Relaxed crystal structures

Hg2Te (P6/mmm), relaxed in r2SCAN+rVV10:
{"group": "P6/mmm", "cell": {"a": 5.943, "c": 2.828}, "sites": [["Hg", "2c", "1/3", "2/3", 0], ["Te", "1b", 0, 0, 0.5]]}

Hg2Te (Cmcm), relaxed in r2SCAN+rVV10:
{"group": "Cmcm", "cell": {"a": 6.033, "b": 6.146, "c": 9.851}, "sites": [["Hg", "8f", 0, 0.1723, 0.0789], ["Te", "4c", 0, 0.5231, 0.25]]}

Hg2Te (P-4m2), relaxed in r2SCAN+rVV10:
{"group": "P-4m2", "cell": {"a": 4.579, "c": 22.222}, "sites": [["Te", "1a", 0, 0, 0], ["Hg", "2g", 0, 0.5, 0.0743], ["Te", "2f", 0.5, 0.5, 0.1485], ["Hg", "2g", 0, 0.5, 0.7767], ["Te", "2e", 0, 0, 0.2992], ["Hg", "2g", 0, 0.5, 0.3935], ["Hg", "2g", 0, 0.5, 0.5942], ["Hg", "1c", 0.5, 0.5, 0.5], ["Hg", "1d", 0, 0, 0.5]]}

Hg2Te (P3m1), relaxed in r2SCAN+rVV10:
{"group": "P3m1", "cell": {"a": 4.614, "c": 26.77}, "sites": [["Hg", "1a", 0, 0, 0], ["Te", "1b", "1/3", "2/3", 0.0344], ["Hg", "1b", "1/3", "2/3", 0.1405], ["Te", "1c", "2/3", "1/3", 0.1752], ["Hg", "1c", "2/3", "1/3", 0.2811], ["Te", "1a", 0, 0, 0.3159], ["Hg", "1a", 0, 0, 0.4218], ["Te", "1b", "1/3", "2/3", 0.4566], ["Hg", "1b", "1/3", "2/3", 0.5623], ["Te", "1c", "2/3", "1/3", 0.5979], ["Hg", "1c", "2/3", "1/3", 0.7055], ["Hg", "1a", 0, 0, 0.7445], ["Hg", "1b", "1/3", "2/3", 0.7989], ["Hg", "1c", "2/3", "1/3", 0.8484], ["Hg", "1a", 0, 0, 0.897]]}

Hg2Te (P3m1), relaxed in r2SCAN+rVV10:
{"group": "P3m1", "cell": {"a": 4.605, "c": 135.344}, "sites": [["Hg", "1a", 0, 0, 0], ["Te", "1b", "1/3", "2/3", 0.0068], ["Hg", "1b", "1/3", "2/3", 0.0278], ["Te", "1c", "2/3", "1/3", 0.0347], ["Hg", "1c", "2/3", "1/3", 0.0556], ["Te", "1a", 0, 0, 0.0625], ["Hg", "1a", 0, 0, 0.0835], ["Te", "1b", "1/3", "2/3", 0.0904], ["Hg", "1b", "1/3", "2/3", 0.1114], ["Te", "1c", "2/3", "1/3", 0.1183], ["Hg", "1c", "2/3", "1/3", 0.1392], ["Te", "1a", 0, 0, 0.1462], ["Hg", "1a", 0, 0, 0.1671], ["Te", "1b", "1/3", "2/3", 0.1741], ["Hg", "1b", "1/3", "2/3", 0.195], ["Te", "1c", "2/3", "1/3", 0.202], ["Hg", "1c", "2/3", "1/3", 0.2229], ["Te", "1a", 0, 0, 0.2299], ["Hg", "1a", 0, 0, 0.2508], ["Te", "1b", "1/3", "2/3", 0.2578], ["Hg", "1b", "1/3", "2/3", 0.2787], ["Te", "1c", "2/3", "1/3", 0.2857], ["Hg", "1c", "2/3", "1/3", 0.3066], ["Te", "1a", 0, 0, 0.3136], ["Hg", "1a", 0, 0, 0.3344], ["Te", "1b", "1/3", "2/3", 0.3415], ["Hg", "1b", "1/3", "2/3", 0.3623], ["Te", "1c", "2/3", "1/3", 0.3694], ["Hg", "1c", "2/3", "1/3", 0.3902], ["Te", "1a", 0, 0, 0.3972], ["Hg", "1a", 0, 0, 0.4181], ["Te", "1b", "1/3", "2/3", 0.4251], ["Hg", "1b", "1/3", "2/3", 0.446], ["Te", "1c", "2/3", "1/3", 0.453], ["Hg", "1c", "2/3", "1/3", 0.4739], ["Te", "1a", 0, 0, 0.4809], ["Hg", "1a", 0, 0, 0.5018], ["Te", "1b", "1/3", "2/3", 0.5088], ["Hg", "1b", "1/3", "2/3", 0.5297], ["Te", "1c", "2/3", "1/3", 0.5367], ["Hg", "1c", "2/3", "1/3", 0.5576], ["Te", "1a", 0, 0, 0.5646], ["Hg", "1a", 0, 0, 0.5855], ["Te", "1b", "1/3", "2/3", 0.5925], ["Hg", "1b", "1/3", "2/3", 0.6133], ["Te", "1c", "2/3", "1/3", 0.6204], ["Hg", "1c", "2/3", "1/3", 0.6412], ["Te", "1a", 0, 0, 0.6483], ["Hg", "1a", 0, 0, 0.6691], ["Te", "1b", "1/3", "2/3", 0.6761], ["Hg", "1b", "1/3", "2/3", 0.6969], ["Te", "1c", "2/3", "1/3", 0.7041], ["Hg", "1c", "2/3", "1/3", 0.7255], ["Hg", "1a", 0, 0, 0.7338], ["Hg", "1b", "1/3", "2/3", 0.7447], ["Hg", "1c", "2/3", "1/3", 0.7549], ["Hg", "1a", 0, 0, 0.7652], ["Hg", "1b", "1/3", "2/3", 0.7755], ["Hg", "1c", "2/3", "1/3", 0.7857], ["Hg", "1a", 0, 0, 0.7959], ["Hg", "1b", "1/3", "2/3", 0.8062], ["Hg", "1c", "2/3", "1/3", 0.8165], ["Hg", "1a", 0, 0, 0.8268], ["Hg", "1b", "1/3", "2/3", 0.837], ["Hg", "1c", "2/3", "1/3", 0.8474], ["Hg", "1a", 0, 0, 0.8576], ["Hg", "1b", "1/3", "2/3", 0.8678], ["Hg", "1c", "2/3", "1/3", 0.878], ["Hg", "1a", 0, 0, 0.8884], ["Hg", "1b", "1/3", "2/3", 0.8985], ["Hg", "1c", "2/3", "1/3", 0.9089], ["Hg", "1a", 0, 0, 0.9192], ["Hg", "1b", "1/3", "2/3", 0.9295], ["Hg", "1c", "2/3", "1/3", 0.9396], ["Hg", "1a", 0, 0, 0.9496], ["Hg", "1b", "1/3", "2/3", 0.9599], ["Hg", "1c", "2/3", "1/3", 0.97], ["Hg", "1a", 0, 0, 0.9796]]}

Hg2Te (Imm2), relaxed in r2SCAN+rVV10:
{"group": "Imm2", "cell": {"a": 4.614, "b": 38.487, "c": 6.632}, "sites": [["Hg", "2a", 0, 0, 0.5], ["Hg", "2b", 0, 0.5, 0.3106], ["Hg", "4d", 0, 0.048, 0.991], ["Hg", "4d", 0, 0.4602, 0.7725], ["Te", "4d", 0, 0.0963, 0.5975], ["Hg", "4d", 0, 0.1556, -0.1622], ["Te", "4d", 0, 0.217, 0.5827], ["Hg", "4d", 0, 0.2743, -0.1592], ["Te", "4d", 0, 0.3354, 0.5796], ["Hg", "4d", 0, 0.3847, -0.1187]]}

Hg2Te (P3121), relaxed in r2SCAN+rVV10:
{"group": "P3_121", "cell": {"a": 4.548, "c": 15.234}, "sites": [["Te", "3a", 0.8106, 0, "1/3"], ["Hg", "6c", 0.5463, 0.2989, 0.4409]]}

Hg2Te (R3m), relaxed in r2SCAN+rVV10:
{"group": "R3m", "cell": {"a": 4.566, "c": 79.642}, "sites": [["Hg", "3a", 0, 0, 0], ["Te", "3a", 0, 0, 0.6825], ["Hg", "3a", 0, 0, 0.7178], ["Te", "3a", 0, 0, 0.3969], ["Hg", "3a", 0, 0, 0.4322], ["Te", "3a", 0, 0, 0.1113], ["Hg", "3a", 0, 0, 0.1467], ["Te", "3a", 0, 0, 0.8257], ["Hg", "3a", 0, 0, 0.861], ["Te", "3a", 0, 0, 0.5401], ["Hg", "3a", 0, 0, 0.5767], ["Hg", "3a", 0, 0, 0.2582], ["Hg", "3a", 0, 0, 0.9445], ["Hg", "3a", 0, 0, 0.6292], ["Hg", "3a", 0, 0, 0.3135]]}

Hg2Te (P21), relaxed in r2SCAN+rVV10:
{"group": "P2_1", "cell": {"a": 4.561, "b": 6.397, "c": 51.524, "beta": 92.55}, "sites": [["Hg", "2a", 0.0077, 0.0647, 0.0151], ["Hg", "2a", 0.0235, 0.5, 0.046], ["Hg", "2a", 0.0395, 0.9027, 0.0772], ["Hg", "2a", 0.0536, 0.3192, 0.1048], ["Hg", "2a", 0.103, 0.9238, 0.1985], ["Hg", "2a", 0.1492, 0.9306, 0.2883], ["Hg", "2a", 0.1941, 0.9323, 0.378], ["Hg", "2a", 0.2365, 0.9331, 0.4678], ["Hg", "2a", 0.2778, 0.9329, 0.5578], ["Hg", "2a", 0.3202, 0.9318, 0.6478], ["Hg", "2a", 0.3654, 0.9282, 0.7382], ["Hg", "2a", 0.411, 0.9428, 0.8273], ["Hg", "2a", 0.4319, 0.5752, 0.8667], ["Hg", "2a", 0.4493, 0.1433, 0.9012], ["Hg", "2a", 0.4711, 0.6902, 0.9434], ["Hg", "2a", 0.4898, 0.2427, 0.98], ["Te", "2a", 0.0803, 0.6642, 0.1554], ["Te", "2a", 0.1276, 0.6549, 0.2473], ["Te", "2a", 0.1725, 0.6556, 0.3371], ["Te", "2a", 0.2149, 0.6559, 0.427], ["Te", "2a", 0.2563, 0.656, 0.517], ["Te", "2a", 0.2987, 0.656, 0.6069], ["Te", "2a", 0.3436, 0.6556, 0.697], ["Te", "2a", 0.39, 0.6555, 0.7873]]}
